Relaxed point defects in WMo2Te6 (Cmcm)

Each is one defect in a periodic cell, named by the atoms that it adds and removes. Nearby atoms may have rearranged, and its site needn't be the most stable one. Unless it was free, the lattice is the bulk crystal's, which may come from another functional.

One Te vacancy (Mo12Te35W6, charge -2), relaxed in r2SCAN+rVV10:
53
Lattice="5.3136 9.2031 0 5.3136 -9.2031 0 0 0 -14.1808" pbc="T T T"
Te 7.079 -2.046 -12.45
Te 5.314 -5.112 -12.413
Te 3.549 -2.039 -12.434
Te 1.761 1.023 -12.441
Te 5.318 1.021 -12.418
Te 8.854 1.026 -12.429
Te 3.549 4.108 -12.44
Te 7.092 4.094 -12.439
Te 5.309 7.161 -12.413
W 5.315 -7.169 -10.627
Mo 3.523 -4.072 -10.626
Mo 7.097 -4.068 -10.63
Mo 1.785 -1 -10.629
W 5.322 -1.033 -10.63
Mo 8.821 -1.013 -10.628
Mo 3.522 2.062 -10.649
Mo 7.094 2.066 -10.628
W 5.323 5.103 -10.631
Te 5.316 -5.113 -8.841
Te 3.548 -2.031 -8.82
Te 7.079 -2.047 -8.811
Te 1.781 1.031 -8.823
Te 5.303 1.028 -8.85
Te 8.856 1.026 -8.823
Te 3.549 4.089 -8.833
Te 7.086 4.095 -8.821
Te 5.312 7.16 -8.849
Te 3.563 -4.082 -5.353
Te 8.842 -1.055 -5.378
Te 7.008 2.099 -5.383
Te 5.342 5.05 -5.384
Te 5.389 -7.193 -5.342
Te 7.19 -4.249 -5.285
Te 1.793 -0.947 -5.338
Te 5.248 -0.858 -5.296
W 5.284 -5.177 -3.563
Mo 7.081 -2.059 -3.589
Mo 3.515 -2.044 -3.566
Mo 8.832 1.004 -3.586
W 5.317 7.138 -3.581
W 5.218 1.271 -3.523
Mo 3.761 3.847 -3.538
Mo 7.103 4.103 -3.548
Mo 1.771 1.03 -3.44
Te 7.162 -4.158 -1.861
Te 5.258 -7.189 -1.75
Te 3.572 -4.077 -1.757
Te 8.832 -1.054 -1.807
Te 5.308 -0.933 -1.841
Te 7.078 2.038 -1.768
Te 5.313 5.11 -1.766
Te 1.747 -1.045 -1.749
Te 3.482 2.01 -1.608
